Relaxed structures from a DFT study of a Si vacancy near the interface of HfO2 on Si(001)

They can include metastable forms and reference structures, such as a clean host or a free molecule. Learned potentials proposed many of the starting structures, and made any amorphous part.

A periodic cell (H4Hf39O90Si103), relaxed in r2SCAN:
236
Lattice="10.8885 0 0 0 10.8885 0 -0.3885 -0.5417 31.6355" pbc="T T T"
O 1.298 9.29 0.141
O 1.206 4.106 0.23
Si 7.63 8.328 0.361
Si 0.157 10.445 0.409
Si 5.343 10.664 0.416
Si 2.419 3.029 0.506
Si -0.001 5.143 0.645
Si 7.437 3.132 0.707
Si 5.819 4.927 0.717
Si 2.376 8.17 0.662
Si 1.251 1.269 1.658
Si 9.316 9.424 1.67
Si 6.537 1.281 1.812
Si 3.972 4.049 1.912
Si 9.312 3.966 1.889
Si 6.698 6.743 1.878
Si 3.919 9.441 1.854
Si 1.151 6.691 1.964
Si 10.73 2.544 3.119
Si 8.006 10.807 3.09
Si 2.551 -0.041 3.152
Si 5.279 8.067 3.205
Si 10.622 8.093 3.177
Si 5.217 2.596 3.257
Si 2.59 5.379 3.265
Si 8.059 5.409 3.262
Si 9.36 1.238 4.512
Si 1.192 3.947 4.514
Si 6.636 4 4.539
Si 1.156 9.462 4.491
Si 6.661 9.452 4.508
Si 3.876 1.251 4.6
Si 3.921 6.743 4.606
Si 9.384 6.737 4.628
Si 2.528 2.618 5.932
Si 8.007 2.622 5.872
Si 5.283 5.348 5.923
Si 10.756 5.33 5.902
Si 2.517 8.105 5.891
Si 7.984 8.094 5.92
Si 5.282 10.783 5.893
Si 10.7 10.783 5.898
Si 6.638 1.264 7.249
Si 9.371 3.974 7.239
Si 3.905 9.434 7.247
Si 1.169 1.247 7.272
Si 3.916 3.981 7.273
Si 1.207 6.7 7.271
Si 6.642 6.717 7.276
Si 9.355 9.427 7.283
Si 2.544 -0.115 8.616
Si 7.979 -0.102 8.622
Si 5.285 2.619 8.627
Si 10.713 2.624 8.616
Si 2.569 5.343 8.634
Si 8.026 5.344 8.599
Si 10.712 8.046 8.629
Si 5.247 8.064 8.609
Si 3.891 1.257 9.969
Si 9.341 1.272 9.956
Si 1.199 3.971 9.982
Si 6.665 4.008 9.966
Si 3.918 6.71 9.995
Si 9.376 6.67 10.004
Si 1.199 9.391 9.986
Si 6.6 9.417 9.975
Si 5.231 -0.107 11.327
Si 10.707 -0.101 11.278
Si 2.544 2.604 11.347
Si 8.035 2.662 11.325
Si 5.297 5.353 11.329
Si 7.944 8.005 11.306
Si -0.107 5.332 11.377
Si 2.538 8.018 11.377
Si 6.6 1.323 12.597
Si 9.347 9.373 12.562
Si 1.151 1.232 12.684
Si 9.463 3.947 12.734
Si 3.939 3.985 12.658
Si 3.87 9.412 12.711
Si 1.281 6.607 12.823
Si 6.633 6.665 12.765
Si 7.976 -0.08 13.783
Si 10.676 8.041 13.946
Si 5.221 2.613 14.026
Si 2.498 -0.101 14.058
Si 8.079 5.282 14.064
Si 5.201 8.048 14.069
Si -0.023 2.654 14.152
Si 2.669 5.168 14.229
Si 9.327 1.182 15.18
Si 6.538 9.619 15.17
Si 3.461 1.665 15.285
Si 6.785 3.791 15.372
Si 9.433 6.685 15.407
Si 1.138 9.319 15.385
Si 3.938 6.729 15.601
Si 1.564 3.609 15.722
Si 8.016 8.295 16.35
Si 10.332 10.48 16.488
O 4.162 0.901 16.628
O 6.278 4.74 16.647
Si 0.366 5.66 16.622
Si 1.959 7.512 16.626
Si 7.804 2.132 16.653
Si 5.518 0.009 16.857
Si 5.695 6.139 17.144
O 9.112 9.416 17.161
O 6.734 1.021 17.323
O 6.816 7.453 17.277
H 8.462 2.79 17.812
O 10.562 0.379 17.952
H 2.184 7.972 18.022
O 5.102 9.861 18.078
O -0.069 5.436 18.192
O 5.564 6.056 18.781
Hf 5.913 8.15 19.246
Hf 9.187 10.287 19.224
Hf 0.891 1.481 19.394
O 7.72 8.986 19.352
O 1.671 10.43 19.486
O 10.517 2.932 19.733
O 3.841 8.056 19.698
Hf 3.644 10.148 19.674
O 8.071 0.942 19.903
O 4.368 1.186 19.922
Hf 10.065 4.966 19.923
O 8.501 6.261 19.873
O 6.005 3.161 20.069
O 10.119 8.869 20.263
Hf 4.015 3.284 20.379
O 2.548 4.699 20.488
Hf 6.829 5.069 20.559
O 10.51 0.506 20.709
O 8.49 3.873 20.689
O 5.472 9.818 20.664
Hf 6.248 0.941 20.807
O 2.096 2.16 20.869
O 6.506 7.337 20.986
O 4.84 5.164 21.207
Hf 3.297 6.711 21.178
Hf 8.439 7.971 21.231
Hf 9.181 2.102 21.371
O 0.34 5.374 21.493
Hf 0.843 9.669 21.453
O 1.496 7.742 21.595
O 2.912 10.19 21.596
O 7.651 9.934 21.88
O 7.292 2.005 22.208
Hf 1.62 3.912 22.247
O 4.076 2.914 22.323
O 9.137 6.414 22.425
O 4.337 7.765 22.419
O -0.241 2.909 22.527
O 6.929 4.971 22.586
O 5.238 0.501 22.673
Hf 3.2 0.881 22.805
O 10.159 8.804 22.801
Hf 5.736 9.106 22.769
O 2.998 5.495 22.961
Hf 0.153 6.838 23.007
O 1.062 -0.168 23.237
Hf 5.011 4.618 23.315
O 9.237 0.846 23.369
O 7.48 8.052 23.353
O 2.007 2.331 23.59
Hf 8.627 9.843 23.759
Hf 0.198 1.558 24.073
Hf 6.77 1.554 24.127
O 0.835 5.11 24.051
Hf 7.865 6.082 24.066
O 1.615 7.803 24.355
O 6.71 10.426 24.431
O 3.289 -0.189 24.518
O 5.963 3.308 24.485
O 5.746 6.085 24.54
O 4.999 8.67 24.782
O 9.934 6.732 24.853
Hf 2.601 6.073 24.975
O 3.669 4.33 25.121
O 8.566 4.477 25.239
Hf 1.642 9.628 25.313
O 0.286 2.93 25.532
O 5.125 1.376 25.617
O 8.881 9.669 25.733
O 0.707 0.464 25.772
O 8.009 1.57 25.768
Hf 10.533 4.864 25.786
O 7.665 7.078 25.908
Hf 4.775 10.325 25.941
Hf 5.69 7.328 26.14
Hf 4.426 3.068 26.422
O 3.669 6.912 26.492
O 1.421 5.734 26.568
Hf 9.419 7.819 26.611
O 0.355 8.772 26.746
O 3.045 9.556 26.804
Hf 7.828 3.335 26.876
O 5.982 4.256 26.918
O 6.234 9.251 27.077
Hf 8.025 -0.094 27.347
O 2.538 2.743 27.336
Hf 0.505 1.881 27.359
O 9.811 3.435 27.36
O 9.913 6.044 27.532
O 9.833 0.56 27.878
O 4.511 0.348 27.976
O 7.102 1.732 28.029
O 6.129 6.779 28.134
Hf 2.399 6.737 28.166
O 8.914 8.96 28.239
O 1.448 0.277 28.544
O 4.764 2.984 28.748
O 3.721 5.319 28.662
Hf -0.058 9.782 28.714
O 7.862 4.353 28.761
Hf 5.899 4.934 28.908
Hf 3.127 9.989 28.862
Hf 10.141 4.672 29.037
O 1.637 8.525 29.019
O 0.569 3.022 29.086
O 6.94 -0.412 29.22
Hf 2.548 3.655 29.158
O 1.248 5.416 29.192
O 4.322 8.409 29.182
Hf 6.326 8.513 29.219
Hf 5.656 1.205 29.312
O 7.465 7.322 30.456
O 10.222 10.27 30.533
O 4.404 -0.08 30.625
O 2.808 2.408 30.706
H 7.237 2.263 30.85
O 5.339 4.842 30.799
O 9.798 5.128 30.923
H 2.633 6.962 31.129
O 6.062 8.967 31.529

A periodic cell (H4Hf39O90Si103, charge +1, net moment 1 μB), relaxed in r2SCAN:
236
Lattice="10.8885 0 0 0 10.8885 0 -0.3885 -0.5417 31.6355" pbc="T T T"
O 1.292 9.308 0.138
O 1.2 4.123 0.223
Si 7.633 8.34 0.374
Si 0.147 10.458 0.411
Si 5.344 10.673 0.414
Si 2.405 3.039 0.511
Si 10.876 5.155 0.635
Si 7.426 3.146 0.706
Si 5.808 4.939 0.726
Si 2.367 8.183 0.656
Si 1.236 1.284 1.657
Si 9.311 9.441 1.679
Si 6.528 1.297 1.811
Si 3.912 9.456 1.847
Si 9.302 3.981 1.883
Si 3.959 4.063 1.912
Si 6.688 6.758 1.881
Si 1.138 6.707 1.953
Si 2.544 -0.025 3.145
Si 10.718 2.562 3.114
Si 7.997 10.827 3.088
Si 5.269 8.086 3.2
Si 10.616 8.109 3.175
Si 5.207 2.613 3.253
Si 2.577 5.399 3.256
Si 8.052 5.425 3.258
Si 9.348 1.26 4.507
Si 1.179 3.968 4.504
Si 6.625 4.019 4.531
Si 1.148 9.481 4.484
Si 6.649 9.473 4.501
Si 3.864 1.27 4.594
Si 3.907 6.763 4.596
Si 9.374 6.756 4.623
Si 5.272 -0.085 5.885
Si 10.69 -0.084 5.886
Si 2.514 2.643 5.921
Si 7.996 2.643 5.865
Si 5.271 5.37 5.91
Si 10.746 5.351 5.895
Si 2.507 8.126 5.882
Si 7.973 8.117 5.909
Si 6.626 1.287 7.239
Si 9.358 4 7.228
Si 3.892 9.459 7.238
Si 1.152 1.275 7.259
Si 3.901 4.009 7.259
Si 1.195 6.725 7.26
Si 6.627 6.742 7.262
Si 9.342 9.452 7.269
Si 2.53 -0.083 8.598
Si 7.968 -0.078 8.611
Si 5.27 2.647 8.609
Si 10.696 2.649 8.606
Si 2.557 5.371 8.624
Si 8.012 5.371 8.583
Si 5.236 8.09 8.597
Si 10.699 8.074 8.612
Si 6.648 4.034 9.943
Si 3.879 1.284 9.95
Si 9.323 1.295 9.95
Si 1.188 3.995 9.964
Si 3.909 6.739 9.984
Si 9.362 6.699 9.984
Si 1.183 9.429 9.962
Si 6.59 9.441 9.963
Si 5.219 -0.076 11.311
Si 10.694 -0.075 11.269
Si 2.533 2.63 11.332
Si 8.001 2.686 11.309
Si -0.124 5.36 11.349
Si 5.289 5.378 11.312
Si 7.934 8.033 11.297
Si 2.53 8.07 11.349
Si 6.564 1.357 12.599
Si 3.926 4.018 12.64
Si 9.321 9.415 12.555
Si 1.138 1.261 12.671
Si 9.426 3.983 12.694
Si 3.857 9.461 12.699
Si 1.26 6.665 12.768
Si 6.616 6.693 12.75
Si 7.954 -0.039 13.791
Si 10.659 8.069 13.93
Si 5.197 2.66 14.046
Si 2.474 -0.07 14.068
Si -0.07 2.687 14.105
Si 8.056 5.3 14.053
Si 5.192 8.089 14.052
Si 2.664 5.259 14.162
Si 9.317 1.216 15.187
Si 6.545 9.627 15.177
Si 3.479 1.652 15.337
Si 6.777 3.816 15.387
Si 9.442 6.68 15.387
Si 1.126 9.336 15.374
Si 1.509 3.731 15.596
Si 3.94 6.769 15.58
Si 8.026 8.291 16.357
Si 10.339 10.507 16.479
O 6.27 4.779 16.643
Si 0.389 5.692 16.623
Si 1.972 7.538 16.616
O 4.176 0.891 16.679
Si 7.804 2.16 16.676
Si 5.544 0.003 16.9
Si 5.68 6.172 17.139
O 9.122 9.425 17.155
O 6.762 1.019 17.333
O 6.827 7.467 17.284
H 8.47 2.817 17.829
O 10.59 0.39 17.947
H 2.173 7.98 18.02
O 5.133 9.866 18.132
O -0.045 5.424 18.177
O 5.507 6.112 18.767
Hf 9.207 10.267 19.2
Hf 5.897 8.126 19.272
O 7.694 9.03 19.374
Hf 0.875 1.429 19.475
O 1.693 10.398 19.478
O 10.549 2.941 19.72
O 3.81 8.036 19.711
Hf 3.653 10.129 19.721
O 6.005 3.435 19.783
O 8.538 6.29 19.849
O 8.126 0.929 19.914
Hf 10.079 4.966 19.92
O 4.545 1.121 20.021
O 10.126 8.866 20.249
Hf 4.16 3.259 20.429
O 2.621 4.617 20.47
Hf 6.845 5.101 20.565
O 10.536 0.499 20.741
O 8.513 3.891 20.716
O 5.419 9.657 20.749
O 2.175 2.106 20.844
Hf 6.366 0.612 20.906
O 6.533 7.301 20.996
Hf 3.3 6.649 21.182
Hf 8.467 7.952 21.235
O 4.871 5.158 21.283
Hf 9.156 2.115 21.385
O 0.386 5.356 21.465
Hf 0.847 9.625 21.485
O 1.503 7.712 21.608
O 2.902 10.175 21.622
O 7.604 9.948 21.89
O 7.242 1.958 22.176
Hf 1.637 3.873 22.217
O 4.219 2.833 22.368
O 9.149 6.381 22.405
O -0.223 2.878 22.511
O 4.313 7.689 22.454
O 6.959 4.928 22.612
O 5.268 0.364 22.745
Hf 3.25 0.844 22.834
O 10.134 8.774 22.77
Hf 5.711 8.997 22.859
O 2.994 5.418 22.961
Hf 0.161 6.801 23.017
O 1.04 -0.226 23.266
O 7.511 8.04 23.349
O 9.225 0.841 23.358
Hf 5.052 4.573 23.363
O 2.028 2.296 23.557
Hf 8.63 9.834 23.792
O 0.83 5.075 24.037
Hf 0.212 1.527 24.068
Hf 6.76 1.526 24.137
Hf 7.879 6.057 24.071
O 1.615 7.766 24.359
O 3.28 -0.234 24.534
O 5.76 6.085 24.544
O 6.751 10.395 24.514
O 6.077 3.314 24.556
O 9.938 6.712 24.847
O 4.994 8.645 24.813
Hf 2.609 6.031 24.973
O 3.699 4.29 25.136
O 8.581 4.466 25.226
Hf 1.637 9.591 25.335
O 0.304 2.899 25.524
O 5.084 1.37 25.569
O 8.95 9.651 25.731
O 0.706 0.435 25.776
O 8.026 1.546 25.755
Hf 10.54 4.828 25.782
O 7.671 7.07 25.909
Hf 4.775 10.316 25.965
Hf 5.697 7.297 26.179
Hf 4.418 3.037 26.47
O 3.666 6.882 26.489
O 1.424 5.696 26.556
Hf 9.43 7.786 26.625
Hf 7.801 3.327 26.837
O 0.377 8.718 26.773
O 3.052 9.532 26.82
O 5.957 4.267 26.935
O 6.24 9.233 27.084
Hf 8.027 -0.104 27.329
O 9.791 3.4 27.337
Hf 0.495 1.855 27.363
O 2.529 2.73 27.352
O 9.913 6.008 27.521
O 9.827 0.536 27.881
O 4.506 0.354 27.966
O 7.069 1.719 27.981
Hf 2.375 6.717 28.16
O 6.14 6.771 28.157
O 8.909 8.937 28.235
O 1.441 0.257 28.545
O 7.856 4.329 28.746
O 3.704 5.313 28.674
Hf -0.06 9.763 28.731
O 4.759 2.977 28.763
Hf 5.895 4.925 28.922
Hf 3.132 9.974 28.875
Hf 10.109 4.636 29.029
O 1.649 8.512 29.038
O 0.546 3.003 29.085
O 6.956 -0.404 29.214
Hf 2.522 3.652 29.172
O 1.224 5.4 29.181
O 4.354 8.427 29.197
Hf 6.354 8.517 29.233
Hf 5.66 1.199 29.313
O 7.484 7.329 30.474
O 10.204 10.273 30.534
O 4.408 -0.072 30.621
O 2.793 2.404 30.712
H 7.217 2.279 30.844
O 5.33 4.853 30.808
O 9.781 5.123 30.909
H 2.623 6.971 31.125
O 6.072 8.981 31.531

A periodic cell (H4Hf39O90Si103, charge +1, net moment 1 μB), relaxed in r2SCAN:
236
Lattice="10.8885 0 0 0 10.8885 0 -0.3885 -0.5417 31.6355" pbc="T T T"
O 1.35 9.369 0.195
O 6.508 9.623 0.159
O 1.131 4.137 0.366
Si 7.641 8.435 0.421
Si 0.164 10.484 0.356
Si 5.369 10.764 0.479
Si 2.368 3.09 0.562
Si 10.833 5.224 0.645
Si 7.444 3.225 0.742
Si 5.841 5.039 0.704
Si 2.416 8.237 0.697
Si 1.198 1.329 1.704
Si 9.337 9.523 1.725
Si 6.528 1.406 1.883
Si 3.971 4.16 1.922
Si 6.692 6.834 1.938
Si 3.916 9.544 1.907
Si 9.268 4.077 1.955
Si 1.127 6.782 1.97
Si 8.003 0.032 3.122
Si 2.52 0.04 3.189
Si 10.696 2.641 3.15
Si 5.265 8.164 3.246
Si 10.625 8.191 3.211
Si 5.194 2.717 3.296
Si 2.563 5.474 3.269
Si 8.03 5.514 3.331
Si 1.16 4.055 4.53
Si 1.134 9.559 4.545
Si 6.643 9.568 4.534
Si 3.838 1.368 4.626
Si 9.327 1.351 4.559
Si 6.596 4.113 4.601
Si 3.886 6.844 4.63
Si 9.358 6.86 4.67
Si 5.254 0.006 5.915
Si 10.666 0.004 5.935
Si 7.97 2.728 5.921
Si 10.729 5.439 5.93
Si 2.489 8.202 5.933
Si 2.486 2.736 5.955
Si 5.231 5.462 5.969
Si 7.954 8.219 5.953
Si 1.12 1.379 7.291
Si 6.591 1.378 7.29
Si 3.852 4.098 7.311
Si 9.326 4.104 7.268
Si 1.161 6.815 7.309
Si 6.593 6.852 7.293
Si 3.874 9.55 7.272
Si 9.307 9.556 7.321
Si 2.505 0.02 8.619
Si 10.662 2.746 8.648
Si 7.969 5.479 8.614
Si 5.21 8.188 8.649
Si 7.934 0.019 8.678
Si 5.22 2.73 8.656
Si 2.507 5.457 8.69
Si 10.662 8.169 8.66
Si 3.831 1.369 10.005
Si 9.297 1.404 10.005
Si 1.123 4.089 10.033
Si 6.589 4.145 9.953
Si 3.879 6.826 10.025
Si 9.299 6.811 10.026
Si 1.151 9.55 9.973
Si 6.547 9.546 10.029
Si 10.686 0.033 11.326
Si 7.93 2.806 11.324
Si 5.161 0.011 11.394
Si 2.484 2.719 11.396
Si 5.25 5.457 11.375
Si 10.662 5.453 11.407
Si 7.887 8.142 11.375
Si 2.494 8.191 11.354
Si 6.499 1.498 12.625
Si 9.295 9.547 12.598
Si 3.879 4.09 12.704
Si 1.179 6.815 12.722
Si 1.122 1.355 12.768
Si 9.263 4.119 12.761
Si 6.555 6.789 12.815
Si 3.816 9.51 12.776
Si 7.915 0.118 13.818
Si 10.626 8.185 13.975
Si 10.641 2.743 14.114
Si 2.623 5.471 14.108
Si 2.448 -0.018 14.18
Si 5.186 2.781 14.167
Si 7.915 5.419 14.222
Si 5.13 8.119 14.179
Si 6.55 9.702 15.122
Si 9.162 1.381 15.322
Si 1.108 4.21 15.338
Si 9.378 6.822 15.42
Si 1.06 9.436 15.446
Si 3.897 1.3 15.478
Si 6.517 4.095 15.632
Si 3.889 6.726 15.709
Si 8.002 8.452 16.448
Si 10.266 -0.244 16.585
Si 1.928 7.637 16.713
Si 5.449 0.091 16.794
Si 7.617 2.372 16.842
Si 0.273 5.892 16.754
O 9.094 9.554 17.153
O 6.545 1.204 17.323
Si 5.159 5.219 17.344
O 6.792 7.825 17.254
O 4.182 4.119 17.928
O 4.893 10.006 17.947
O 10.556 0.423 18.033
H 8.32 2.91 18.026
H 2.104 8.066 18.114
O -0.063 5.365 18.213
O 2.541 2.148 18.441
O 5.966 5.885 18.588
Hf 6.03 8.032 19.155
Hf 1.079 1.381 19.409
O 7.822 8.891 19.356
Hf 9.238 10.237 19.384
O 3.945 7.903 19.546
O 1.672 10.239 19.517
Hf 3.666 10.001 19.744
O 10.594 2.798 19.782
Hf 3.84 3.137 19.763
O 8.601 6.111 19.827
O 8.07 0.911 19.857
O 5.961 3.01 19.979
Hf 10.129 4.797 20.006
O 4.291 1.038 20.108
O 10.215 8.685 20.206
O 2.517 4.49 20.435
Hf 6.862 4.953 20.468
O 8.521 3.734 20.649
O 5.577 9.732 20.564
O 10.461 0.305 20.835
Hf 6.245 1.054 20.756
O 6.602 7.187 20.872
O 4.876 5.162 21.029
O 2 1.863 21.134
Hf 3.371 6.601 21.113
Hf 8.55 7.792 21.182
Hf 9.276 1.98 21.396
O 0.435 5.194 21.525
O 1.539 7.595 21.544
Hf 0.861 9.52 21.46
O 2.921 10.054 21.654
O 7.84 9.768 21.799
O 3.998 2.923 22.149
O 7.364 1.971 22.183
Hf 1.776 3.717 22.243
O 4.419 7.721 22.283
O 9.195 6.187 22.382
O 6.931 4.845 22.503
O 5.345 0.464 22.617
Hf 3.325 0.913 22.613
O -0.164 2.779 22.583
Hf 5.853 9.024 22.639
O 10.171 8.564 22.723
O 3.05 5.462 22.88
Hf 0.219 6.662 22.963
Hf 4.996 4.483 23.111
O 7.53 7.893 23.277
O 9.217 0.785 23.432
O 0.915 10.449 23.365
O 2.12 2.135 23.7
Hf 8.737 9.716 23.681
Hf 7.877 5.934 23.996
Hf 0.27 1.422 24.091
Hf 6.89 1.421 24.08
O 0.917 4.968 24.059
O 1.648 7.676 24.319
O 6.812 10.287 24.29
O 3.331 -0.294 24.429
O 5.862 3.122 24.36
O 5.768 5.909 24.493
O 5.075 8.537 24.683
O 9.973 6.579 24.814
O 3.652 4.212 24.939
Hf 2.641 5.97 24.909
O 8.565 4.333 25.229
Hf 1.694 9.553 25.187
O 5.293 1.187 25.586
O 0.31 2.803 25.553
Hf 10.554 4.737 25.742
O 8.937 9.555 25.684
O 0.824 0.369 25.826
O 8.044 1.456 25.802
Hf 4.805 10.181 25.815
O 7.702 6.948 25.853
Hf 5.725 7.189 26.035
Hf 4.449 2.921 26.125
O 1.455 5.59 26.529
O 3.705 6.781 26.458
Hf 9.458 7.711 26.532
O 0.404 8.655 26.732
O 3.116 9.423 26.753
Hf 7.85 3.225 26.897
O 5.906 4.003 26.935
O 6.294 9.154 26.998
Hf 8.064 -0.179 27.301
O 2.675 2.639 27.309
Hf 0.556 1.769 27.359
O 9.832 3.318 27.384
O 9.967 5.933 27.503
O 9.895 0.43 27.845
O 4.54 0.304 27.93
O 7.192 1.645 28.074
Hf 2.362 6.599 28.072
O 6.144 6.651 28.067
O 8.949 8.822 28.197
O 1.497 0.16 28.567
Hf -0.006 9.649 28.636
O 7.852 4.295 28.74
O 3.733 5.246 28.657
Hf 3.186 9.873 28.733
Hf 5.876 4.819 28.896
Hf 10.195 4.581 29
O 1.718 8.39 28.989
O 0.648 2.931 29.073
O 4.833 2.923 29.12
Hf 2.642 3.549 29.119
Hf 6.456 8.414 29.069
O 1.277 5.312 29.199
O 7.009 10.365 29.189
Hf 5.687 1.098 29.273
O 4.508 8.481 29.298
O 7.503 7.421 30.546
O 10.222 10.201 30.485
O 4.49 0.007 30.707
O 2.745 2.424 30.801
O 5.418 5.049 30.834
H 7.362 2.317 30.939
O 9.779 5.113 30.892
H 2.695 7.008 31.198

A periodic cell (H4Hf39O90Si103, charge +2), relaxed in r2SCAN:
236
Lattice="10.8885 0 0 0 10.8885 0 -0.3885 -0.5417 31.6355" pbc="T T T"
O 1.425 9.394 0.208
O 6.6 9.683 0.319
O 1.175 4.15 0.409
Si 7.687 8.458 0.447
Si 0.212 10.478 0.352
Si 2.398 3.086 0.576
Si 5.489 10.848 0.599
Si 5.898 5.03 0.715
Si 10.873 5.237 0.651
Si 2.496 8.265 0.7
Si 7.515 3.229 0.784
Si 1.23 1.329 1.734
Si 9.406 9.522 1.767
Si 4.028 4.151 1.942
Si 3.981 9.575 1.939
Si 6.638 1.448 2.011
Si 9.326 4.095 1.996
Si 1.196 6.799 1.971
Si 6.736 6.835 1.96
Si 2.564 0.047 3.215
Si 8.089 0.027 3.186
Si 10.747 2.651 3.182
Si 10.696 8.189 3.234
Si 2.618 5.476 3.276
Si 5.315 8.173 3.266
Si 5.239 2.734 3.354
Si 8.079 5.526 3.359
Si 9.389 1.368 4.61
Si 1.21 4.07 4.556
Si 6.64 4.138 4.646
Si 1.185 9.57 4.58
Si 6.69 9.574 4.569
Si 3.872 1.38 4.663
Si 3.931 6.852 4.65
Si 9.402 6.878 4.696
Si 5.295 0.01 5.938
Si 10.769 5.445 5.948
Si 10.72 0.009 5.972
Si 2.528 2.748 5.988
Si 8.01 2.733 5.95
Si 5.27 5.478 6
Si 2.534 8.204 5.955
Si 7.997 8.224 5.982
Si 1.157 1.395 7.327
Si 6.621 1.39 7.313
Si 3.889 4.115 7.343
Si 9.356 4.123 7.29
Si 1.189 6.829 7.329
Si 6.627 6.868 7.323
Si 3.91 9.562 7.295
Si 9.339 9.572 7.347
Si 2.54 0.025 8.639
Si 7.996 5.489 8.634
Si 7.963 0.027 8.696
Si 5.255 2.738 8.679
Si 10.688 2.758 8.667
Si 2.533 5.468 8.705
Si 5.24 8.197 8.67
Si 10.687 8.177 8.677
Si 3.856 1.384 10.024
Si 9.316 1.418 10.021
Si 6.617 4.162 9.98
Si 3.902 6.838 10.044
Si 9.314 6.829 10.046
Si 1.172 9.558 9.991
Si 6.569 9.559 10.049
Si 1.142 4.109 10.05
Si 10.707 0.043 11.33
Si 7.952 2.809 11.338
Si 5.178 0.019 11.404
Si 2.504 2.732 11.402
Si 5.264 5.463 11.389
Si 10.678 5.466 11.415
Si 7.894 8.147 11.395
Si 2.516 8.2 11.36
Si 6.513 1.506 12.636
Si 9.304 9.566 12.599
Si 3.892 4.091 12.724
Si 1.176 6.836 12.738
Si 1.15 1.366 12.771
Si 9.271 4.149 12.777
Si 6.555 6.794 12.841
Si 3.839 9.51 12.788
Si 7.926 0.13 13.811
Si 10.633 8.213 13.972
Si 10.639 2.716 14.113
Si 2.664 5.505 14.117
Si 2.447 -0.03 14.184
Si 5.221 2.804 14.187
Si 7.905 5.413 14.234
Si 5.116 8.113 14.198
Si 6.55 9.71 15.096
Si 0.951 4.393 15.196
Si 9.154 1.38 15.341
Si 4.009 1.2 15.429
Si 9.347 6.864 15.387
Si 1.053 9.448 15.47
Si 6.526 4.107 15.694
Si 3.884 6.741 15.777
Si 7.983 8.466 16.448
Si 10.26 -0.239 16.573
Si 1.917 7.666 16.727
Si 5.5 0.063 16.825
Si 7.635 2.375 16.85
Si 0.215 5.979 16.756
O 9.084 9.557 17.141
O 6.783 7.802 17.233
O 6.582 1.18 17.339
Si 5.141 5.228 17.322
O 4.16 4.118 17.901
O 4.926 9.955 17.942
O 10.526 0.433 18.022
H 8.36 2.888 18.031
H 2.048 8.087 18.135
O -0.106 5.338 18.168
O 2.498 2.153 18.386
O 5.932 5.889 18.588
Hf 6.002 8.025 19.133
O 7.791 8.893 19.334
Hf 1.053 1.379 19.384
Hf 9.211 10.236 19.366
O 3.914 7.892 19.521
O 1.646 10.234 19.49
Hf 3.815 3.136 19.72
Hf 3.64 9.99 19.729
O 10.569 2.794 19.767
O 8.568 6.111 19.806
O 8.041 0.902 19.852
O 4.274 1.032 20.031
O 5.935 3.011 19.957
Hf 10.093 4.79 19.982
O 10.184 8.679 20.186
O 2.487 4.482 20.404
Hf 6.828 4.949 20.448
O 8.491 3.731 20.627
O 5.542 9.724 20.554
Hf 6.21 1.053 20.738
O 10.436 0.3 20.815
O 6.569 7.201 20.871
O 4.844 5.154 21.009
O 1.985 1.856 21.099
Hf 3.33 6.581 21.08
Hf 8.522 7.787 21.165
Hf 9.244 1.974 21.376
Hf 0.831 9.513 21.433
O 0.401 5.185 21.497
O 1.502 7.586 21.52
O 2.896 10.049 21.627
O 7.8 9.753 21.791
O 3.973 2.907 22.122
O 7.336 1.973 22.165
Hf 1.744 3.705 22.213
O 4.372 7.703 22.255
O 9.16 6.182 22.362
O 6.897 4.838 22.482
O 5.314 0.469 22.591
Hf 3.296 0.906 22.598
O -0.193 2.766 22.562
Hf 5.818 8.985 22.603
O 10.138 8.564 22.711
O 3.015 5.442 22.853
Hf 0.183 6.652 22.94
Hf 4.963 4.467 23.087
O 7.498 7.881 23.277
O 0.9 10.441 23.334
O 9.183 0.765 23.416
O 2.085 2.128 23.673
Hf 8.691 9.698 23.669
O 0.877 4.954 24.03
Hf 7.838 5.919 23.98
Hf 0.237 1.408 24.066
Hf 6.86 1.42 24.058
O 5.837 3.117 24.345
O 1.616 7.655 24.296
O 6.747 10.281 24.292
O 3.313 -0.305 24.397
O 5.731 5.889 24.476
O 5.045 8.493 24.649
O 9.934 6.565 24.795
O 3.616 4.185 24.914
Hf 2.606 5.942 24.879
Hf 1.668 9.538 25.137
O 8.531 4.315 25.202
O 0.274 2.783 25.532
O 5.268 1.188 25.58
Hf 10.514 4.714 25.715
O 8.889 9.535 25.671
Hf 4.824 10.162 25.743
O 0.805 0.351 25.8
O 8.016 1.449 25.784
O 7.659 6.912 25.861
Hf 5.68 7.159 26.025
Hf 4.42 2.914 26.116
O 3.664 6.733 26.449
O 1.416 5.54 26.496
Hf 9.421 7.69 26.511
O 0.369 8.647 26.701
O 3.121 9.362 26.674
Hf 7.814 3.221 26.878
O 5.875 4.012 26.918
O 6.247 9.134 26.98
Hf 8.043 -0.17 27.279
Hf 0.533 1.753 27.334
O 2.637 2.624 27.295
O 9.799 3.299 27.365
O 9.945 5.914 27.49
O 9.877 0.406 27.832
O 4.494 0.299 27.929
Hf 2.291 6.534 28.04
O 7.182 1.655 28.063
O 6.063 6.657 28.082
O 8.924 8.797 28.186
O 1.477 0.122 28.534
Hf -0.041 9.617 28.607
Hf 3.14 9.82 28.601
O 7.826 4.304 28.727
O 3.688 5.229 28.677
Hf 5.837 4.808 28.886
O 1.698 8.333 28.939
Hf 10.145 4.55 28.984
Hf 6.45 8.427 29.045
O 0.61 2.892 29.067
O 4.803 2.92 29.094
Hf 2.607 3.517 29.112
O 7.011 10.37 29.147
O 1.23 5.265 29.191
Hf 5.662 1.09 29.257
O 4.54 8.634 29.41
O 10.238 10.161 30.488
O 7.488 7.469 30.562
O 2.736 2.407 30.803
O 5.445 5.026 30.845
O 4.705 0.204 30.886
O 9.785 5.081 30.905
H 7.436 2.282 30.998
H 2.771 7.039 31.198
